Relaxed surfaces of SiV7O20 (P-1)

Miller indices refer to the conventional cell with roughly a = 7.9 Å, b = 6.4 Å, c = 15.1 Å, alpha = 90.3°, beta = 90.3°, gamma = 90.2°. A slab's termination, or an adsorbate's site, needn't be the most stable one. Unless it was free, the lattice is the bulk crystal's, which may come from another functional.

A (100) slab with CH3 added as an adsorbate (1 C, 3 H, 80 O, 4 Si and 28 V atoms, net moment 1 μB), relaxed in r2SCAN+U with the first 28 atoms held:
116
Lattice="12.7767 0 0 0.1171 15.2117 0 0 0 23.5017" pbc="T T F"
O 4.943 11.117 5.894
O 11.33 11.113 5.897
O 4.852 3.427 5.978
O 11.24 3.424 5.98
V 4.909 12.094 7.119
V 11.297 12.093 7.119
O 0.13 12.948 7.122
O 3.262 12.866 7.1
O 6.519 12.95 7.123
O 9.651 12.866 7.1
V 4.857 4.406 7.198
V 11.246 4.405 7.199
O 0.094 5.222 7.173
O 3.233 5.226 7.178
O 6.482 5.223 7.174
O 9.621 5.224 7.178
O 5.099 1.001 7.615
O 11.488 1.004 7.617
O 4.857 8.628 7.61
O 11.244 8.63 7.614
V 1.662 5.615 7.923
V 8.052 5.614 7.924
V 1.712 13.259 7.889
V 8.101 13.26 7.889
O 1.659 7.37 8.167
O 8.05 7.369 8.169
O 1.819 14.991 8.224
O 8.208 14.992 8.224
O 4.88 3.412 8.634
O 11.247 3.448 8.642
O 4.902 11.093 8.556
O 11.288 11.095 8.56
V 5.045 1.63 9.037
V 11.456 1.672 9.019
V 4.86 9.356 8.994
V 11.238 9.358 8.997
O 1.702 12.54 9.296
O 8.085 12.537 9.294
O 0.449 1.785 9.444
O 1.668 4.991 9.38
O 8.051 4.985 9.379
O 3.036 9.462 9.43
Si 1.721 0.784 9.511
Si 8.171 0.786 9.499
O 3.149 1.609 9.509
O 9.568 1.608 9.501
O 6.828 1.686 9.548
V 1.671 8.473 9.52
V 8.062 8.455 9.536
O 0.283 9.423 9.475
O 6.654 9.398 9.489
O 9.443 9.446 9.455
O 4.778 0.055 10.104
O 11.254 0.09 10.106
O 4.797 7.616 10.081
O 11.243 7.62 10.085
O 1.694 7.537 10.937
O 8.088 7.511 10.913
O 1.739 15.205 10.901
O 8.244 15.171 10.922
O 9.859 5.705 11.546
O 12.669 5.716 11.528
O 6.251 5.755 11.525
V 4.837 6.701 11.462
V 11.25 6.686 11.453
O 4.849 10.169 11.489
O 11.239 10.157 11.535
O 6.242 13.547 11.472
O 12.597 13.521 11.49
O 9.862 13.626 11.459
Si 4.857 14.385 11.485
Si 11.284 14.427 11.48
O 3.443 5.694 11.58
O 3.544 13.484 11.594
O 4.873 2.628 11.693
O 11.265 2.64 11.7
V 1.72 13.705 11.939
V 8.053 5.849 11.986
V 1.664 5.954 11.973
V 7.99 13.591 11.982
O 1.624 11.85 12.337
O 8.134 11.807 12.344
O 8.024 4.069 12.431
O 1.63 4.085 12.514
O 4.801 0.205 12.774
O 11.161 0.215 12.788
O 4.839 7.826 12.796
O 11.266 7.787 12.809
V 4.854 9.608 12.974
V 11.256 9.567 13.008
V 4.853 1.907 13.095
V 11.23 1.921 13.101
O 8.056 6.549 13.382
O 1.65 6.616 13.393
O 7.968 14.238 13.402
O 1.673 14.338 13.366
O 3.314 10.027 13.719
O 6.43 9.998 13.707
O 12.8 9.98 13.747
V 8.075 10.79 13.745
V 1.656 10.854 13.712
V 1.655 3.085 13.84
O 9.694 9.946 13.769
O 0.107 2.262 13.875
O 3.219 2.291 13.873
O 6.407 2.257 13.882
O 9.699 2.328 13.892
V 8.032 3.095 13.855
O 8.067 11.728 15.001
O 1.653 11.786 14.975
O 8.014 4.072 15.082
O 1.606 4.077 15.241
H 0.363 5.712 15.396
C 0.608 4.801 15.943
H 12.496 4.178 16.056
H 1.015 5.052 16.922

A (100) slab (80 O, 4 Si and 28 V atoms), relaxed in r2SCAN+U with the first 28 atoms held:
112
Lattice="12.7767 0 0 0.1171 15.2117 0 0 0 23.5017" pbc="T T F"
O 4.943 11.117 5.894
O 11.33 11.113 5.897
O 4.852 3.427 5.978
O 11.24 3.424 5.98
V 4.909 12.094 7.119
V 11.297 12.093 7.119
O 0.13 12.948 7.122
O 3.262 12.866 7.1
O 6.519 12.95 7.123
O 9.651 12.866 7.1
V 4.857 4.406 7.198
V 11.246 4.405 7.199
O 0.094 5.222 7.173
O 3.233 5.226 7.178
O 6.482 5.223 7.174
O 9.621 5.224 7.178
O 5.099 1.001 7.615
O 11.488 1.004 7.617
O 4.857 8.628 7.61
O 11.244 8.63 7.614
V 1.662 5.615 7.923
V 8.052 5.614 7.924
V 1.712 13.259 7.889
V 8.101 13.26 7.889
O 1.659 7.37 8.167
O 8.05 7.369 8.169
O 1.819 14.991 8.224
O 8.208 14.992 8.224
O 4.901 3.406 8.633
O 11.214 3.436 8.641
O 4.9 11.103 8.554
O 11.291 11.105 8.557
V 5.054 1.635 9.037
V 11.464 1.675 9.019
V 4.855 9.35 8.995
V 11.243 9.352 8.998
O 8.082 12.547 9.303
O 1.693 12.564 9.316
O 0.46 1.817 9.405
O 1.669 4.984 9.377
O 8.051 4.977 9.376
Si 8.161 0.739 9.529
Si 1.734 0.832 9.465
O 3.172 1.602 9.493
O 9.565 1.577 9.544
V 1.671 8.463 9.538
V 8.062 8.464 9.54
O 0.262 9.419 9.508
O 6.65 9.413 9.498
O 3.054 9.461 9.462
O 9.447 9.461 9.465
O 6.823 1.642 9.579
O 4.852 15.191 10.044
O 11.224 0.065 10.062
O 4.818 7.644 10.087
O 11.213 7.644 10.088
O 1.594 0.049 10.885
O 1.697 7.515 10.902
O 8.086 7.515 10.903
O 8.268 15.079 10.916
V 11.234 6.684 11.44
O 6.183 13.453 11.392
O 9.864 13.544 11.408
O 12.609 13.464 11.407
Si 4.803 14.306 11.437
Si 11.284 14.383 11.433
O 3.471 5.707 11.54
O 6.248 5.742 11.488
O 9.857 5.69 11.511
O 12.639 5.731 11.479
V 4.848 6.701 11.451
O 3.454 13.42 11.478
O 4.868 2.516 11.607
O 11.299 2.563 11.638
O 4.853 10.195 11.61
O 11.245 10.185 11.656
V 1.665 13.762 11.809
V 7.933 13.495 11.91
V 1.659 5.798 11.973
V 8.051 5.789 11.965
O 8.122 11.711 12.31
O 1.637 4.042 12.396
O 8.015 4.032 12.379
O 4.741 0.091 12.728
O 11.176 0.132 12.748
O 4.862 7.815 12.827
O 11.24 7.779 12.83
O 1.601 12.01 12.76
V 4.84 1.821 13.03
V 11.247 1.864 13.057
V 11.247 9.521 13.09
V 4.863 9.562 13.058
O 7.888 14.124 13.333
O 1.638 14.338 13.297
O 1.641 6.505 13.366
O 8.052 6.489 13.361
O 0.043 2.192 13.841
O 3.286 2.236 13.809
O 6.423 2.153 13.79
O 9.676 2.257 13.811
V 1.655 3.035 13.821
V 8.025 3.017 13.8
O 0.075 9.901 13.838
O 9.695 9.914 13.843
O 3.257 9.955 13.803
O 6.423 9.962 13.793
V 8.074 10.759 13.758
V 1.654 10.736 13.952
O 7.987 3.978 15.038
O 8.071 11.757 14.963
O 1.654 4 15.056
O 1.655 11.576 15.298
